Relaxed structures: F-43m GaSb(100) on F-43m InP(100)

2 cells of GaSb(100) on 2 of InP(100), with [001] along [001]; the film is strained by −3.7% and −3.7% in the plane and +3.6% along its normal. The learned potential PET-MAD placed the film on the substrate, for up to three pairs of terminations. DFT then relaxed up to 6 Å on each side of the interface, with the rest of the substrate held and the rest of the film rigid, and the same atoms of each slab alone.

The interface (16 Ga, 16 In, 16 P and 16 Sb atoms), relaxed in r2SCAN+rVV10:
64
Lattice="4.162 4.162 0 -4.162 4.162 0 0 0 64" pbc="T T F"
P 0.004 6.188 7.236
In -1.606 6.25 9.059
In 1.603 6.253 9.069
P -2.086 4.17 10.47
P 2.081 4.167 10.467
In -0.003 0.025 11.965
In -0.002 4.137 11.961
P 0 2.081 13.43
P 0 6.243 13.43
In -2.081 2.081 14.901
In 2.081 2.081 14.901
P -2.081 4.162 16.373
P 2.081 4.162 16.373
In 0 0 17.844
In 0 4.162 17.844
P 0 2.081 19.316
P 0 6.243 19.316
In -2.081 2.081 20.787
In 2.081 2.081 20.787
P -2.081 4.162 22.259
P 2.081 4.162 22.259
In 0 0 23.73
In 0 4.162 23.73
P 0 2.081 25.202
P 0 6.243 25.202
In -2.066 6.244 26.672
In 2.065 6.244 26.672
P -2.082 4.163 28.144
P 2.08 4.163 28.145
In -0.001 0.101 29.617
In -0.001 4.064 29.617
P -0.002 2.082 31.241
Sb -0.002 6.244 31.284
Ga -1.925 2.082 32.653
Ga 1.92 2.082 32.653
Sb -2.084 4.163 34.23
Sb 2.078 4.163 34.231
Ga -0.003 4.183 35.801
Ga -0.003 8.302 35.801
Sb -0.003 2.08 37.375
Sb -0.003 6.242 37.375
Ga 2.078 2.08 38.958
Ga 2.078 6.242 38.958
Sb -2.084 4.161 40.54
Sb 2.078 4.161 40.54
Ga -0.003 4.161 42.123
Ga 4.159 4.161 42.123
Sb -0.003 2.08 43.706
Sb -0.003 6.242 43.706
Ga 2.078 2.08 45.288
Ga 2.078 6.242 45.288
Sb -2.084 4.161 46.871
Sb 2.078 4.161 46.871
Ga -0.003 4.161 48.454
Ga 4.159 4.161 48.454
Sb -0.003 2.08 50.037
Sb -0.003 6.242 50.037
Ga -2.06 6.245 51.626
Ga 2.053 6.247 51.63
Sb -2.075 4.167 53.24
Sb 2.093 4.163 53.238
Ga 0.009 3.619 54.735
Ga 0.008 0.519 54.752
Sb -0.043 2.078 56.759

The strained slab of F-43m GaSb(100) alone (16 Ga and 16 Sb atoms), relaxed in r2SCAN+rVV10:
32
Lattice="4.162 4.162 0 -4.162 4.162 0 0 0 40.32" pbc="T T F"
Sb -0.008 6.139 7.125
Ga -1.562 6.256 9.133
Ga 1.54 6.256 9.138
Sb -2.098 4.173 10.648
Sb 2.085 4.173 10.648
Ga -0.005 4.145 12.237
Ga -0.006 0.011 12.252
Sb -0.005 2.078 13.825
Sb -0.005 6.24 13.825
Ga 2.076 2.078 15.407
Ga 2.076 6.24 15.407
Sb -2.086 4.159 16.99
Sb 2.076 4.159 16.99
Ga -0.005 4.159 18.573
Ga 4.157 4.159 18.573
Sb -0.005 2.078 20.156
Sb -0.005 6.24 20.156
Ga 2.076 2.078 21.738
Ga 2.076 6.24 21.738
Sb -2.086 4.159 23.321
Sb 2.076 4.159 23.321
Ga -0.005 4.159 24.904
Ga 4.157 4.159 24.904
Sb -0.005 2.078 26.487
Sb -0.005 6.24 26.487
Ga -2.062 6.244 28.076
Ga 2.051 6.245 28.08
Sb -2.077 4.165 29.69
Sb 2.091 4.161 29.688
Ga 0.006 0.517 31.202
Ga 0.006 3.617 31.185
Sb -0.045 2.076 33.209

The interface (16 Ga, 16 In, 16 P and 16 Sb atoms), relaxed in r2SCAN+rVV10:
64
Lattice="4.162 4.162 0 -4.162 4.162 0 0 0 60.48" pbc="T T F"
In -0.001 0.005 7.077
P 0.001 2.387 7.284
P 0.001 5.946 7.282
In -2.08 6.242 8.837
In 2.078 6.242 8.838
P -2.088 4.161 10.325
P 2.088 4.16 10.325
In 0 0 11.789
In 0 4.162 11.789
P 0 2.081 13.26
P 0 6.243 13.26
In -2.081 2.081 14.732
In 2.081 2.081 14.732
P -2.081 4.162 16.203
P 2.081 4.162 16.203
In 0 0 17.675
In 0 4.162 17.675
P 0 2.081 19.146
P 0 6.243 19.146
In -2.081 2.081 20.618
In 2.081 2.081 20.618
P -2.081 4.162 22.089
P 2.081 4.162 22.089
In 0 0 23.561
In 0 4.162 23.561
P -0.001 2.093 25.031
P -0.001 6.231 25.031
In -2.082 2.081 26.504
In 2.08 2.081 26.504
P -2.184 4.162 27.985
P 2.183 4.162 27.985
Ga -0.001 0.001 29.334
In -0.001 4.163 29.34
Sb -0.002 1.994 31.023
Sb -0.002 6.331 31.024
Ga 2.078 2.08 32.585
Ga 2.078 6.242 32.585
Sb -2.072 4.161 34.161
Sb 2.067 4.161 34.161
Ga -0.003 4.161 35.733
Ga 4.159 4.161 35.733
Sb -0.003 2.08 37.316
Sb -0.003 6.242 37.316
Ga 2.078 2.08 38.899
Ga 2.078 6.242 38.899
Sb -2.084 4.161 40.482
Sb 2.078 4.161 40.482
Ga -0.003 4.161 42.064
Ga 4.159 4.161 42.064
Sb -0.003 2.08 43.647
Sb -0.003 6.242 43.647
Ga 2.078 2.08 45.23
Ga 2.078 6.242 45.23
Sb -2.084 4.161 46.813
Sb 2.078 4.161 46.813
Ga -0.003 4.161 48.395
Ga 4.159 4.161 48.395
Sb 0.001 2.095 49.97
Sb 0.002 6.226 49.968
Ga -2.078 6.242 51.593
Ga 2.08 6.242 51.597
Sb -2.462 4.165 53.244
Sb 2.468 4.159 53.248
Ga 0.003 4.16 53.39

The strained slab of F-43m GaSb(100) alone (16 Ga and 16 Sb atoms), relaxed in r2SCAN+rVV10:
32
Lattice="4.162 4.162 0 -4.162 4.162 0 0 0 35.84" pbc="T T F"
Ga 4.159 4.163 6.649
Sb -0.005 2.477 6.739
Sb -0.004 5.85 6.738
Ga 2.077 2.081 8.412
Ga 2.076 6.243 8.414
Sb -2.096 4.162 10.015
Sb 2.088 4.162 10.015
Ga -0.004 4.16 11.587
Ga 4.158 4.16 11.587
Sb -0.004 2.079 13.17
Sb -0.004 6.241 13.17
Ga 2.077 2.079 14.753
Ga 2.077 6.241 14.753
Sb -2.085 4.16 16.335
Sb 2.077 4.16 16.335
Ga -0.004 4.16 17.918
Ga 4.158 4.16 17.918
Sb -0.004 2.079 19.501
Sb -0.004 6.241 19.501
Ga 2.077 2.079 21.084
Ga 2.077 6.241 21.084
Sb -2.085 4.16 22.666
Sb 2.077 4.16 22.666
Ga -0.004 4.16 24.249
Ga 4.158 4.16 24.249
Sb -0.001 2.094 25.824
Sb 0 6.225 25.822
Ga -2.08 6.241 27.446
Ga 2.078 6.24 27.451
Sb -2.464 4.164 29.098
Sb 2.466 4.158 29.102
Ga 0.001 4.159 29.244

The interface (16 Ga, 16 In, 16 P and 16 Sb atoms), relaxed in r2SCAN+rVV10:
64
Lattice="4.162 4.162 0 -4.162 4.162 0 0 0 61.44" pbc="T T F"
In -0.001 0.005 6.667
P 0.001 2.387 6.874
P 0.001 5.946 6.872
In -2.08 6.242 8.427
In 2.078 6.242 8.428
P -2.088 4.161 9.915
P 2.088 4.16 9.915
In 0 0 11.379
In 0 4.162 11.379
P 0 2.081 12.85
P 0 6.243 12.85
In -2.081 2.081 14.322
In 2.081 2.081 14.322
P -2.081 4.162 15.793
P 2.081 4.162 15.793
In 0 0 17.265
In 0 4.162 17.265
P 0 2.081 18.736
P 0 6.243 18.736
In -2.081 2.081 20.208
In 2.081 2.081 20.208
P -2.081 4.162 21.679
P 2.081 4.162 21.679
In 0 0 23.151
In 0 4.162 23.151
P 0 2.093 24.628
P 0 6.231 24.628
In -2.081 2.081 26.097
In -2.081 6.242 26.098
P -2.113 4.161 27.581
P 2.113 4.162 27.581
Sb 0 0.003 29.125
In 0 4.166 29.076
Ga 0.002 2.176 30.652
Ga 0.002 6.156 30.653
Sb -2.079 2.084 32.22
Sb 2.083 2.083 32.219
Ga -2.074 4.165 33.81
Ga 2.077 4.164 33.809
Sb 0.002 0.003 35.379
Sb 0.001 4.165 35.379
Ga 0.002 2.084 36.962
Ga 0.001 6.246 36.962
Sb -2.08 2.084 38.544
Sb 2.083 2.084 38.544
Ga -2.08 4.165 40.127
Ga 2.083 4.165 40.127
Sb 0.002 0.003 41.71
Sb 0.001 4.165 41.71
Ga 0.002 2.084 43.292
Ga 0.001 6.246 43.292
Sb -2.08 2.084 44.875
Sb 2.083 2.084 44.875
Ga -2.08 4.165 46.458
Ga 2.083 4.165 46.458
Sb 0.002 0.003 48.041
Sb 0.001 4.165 48.041
Ga 0.006 2.059 49.634
Ga 0.005 6.27 49.631
Sb -2.078 2.099 51.242
Sb 2.088 2.093 51.244
Ga 1.54 4.176 52.739
Ga -1.56 4.176 52.756
Sb -0.001 4.125 54.763
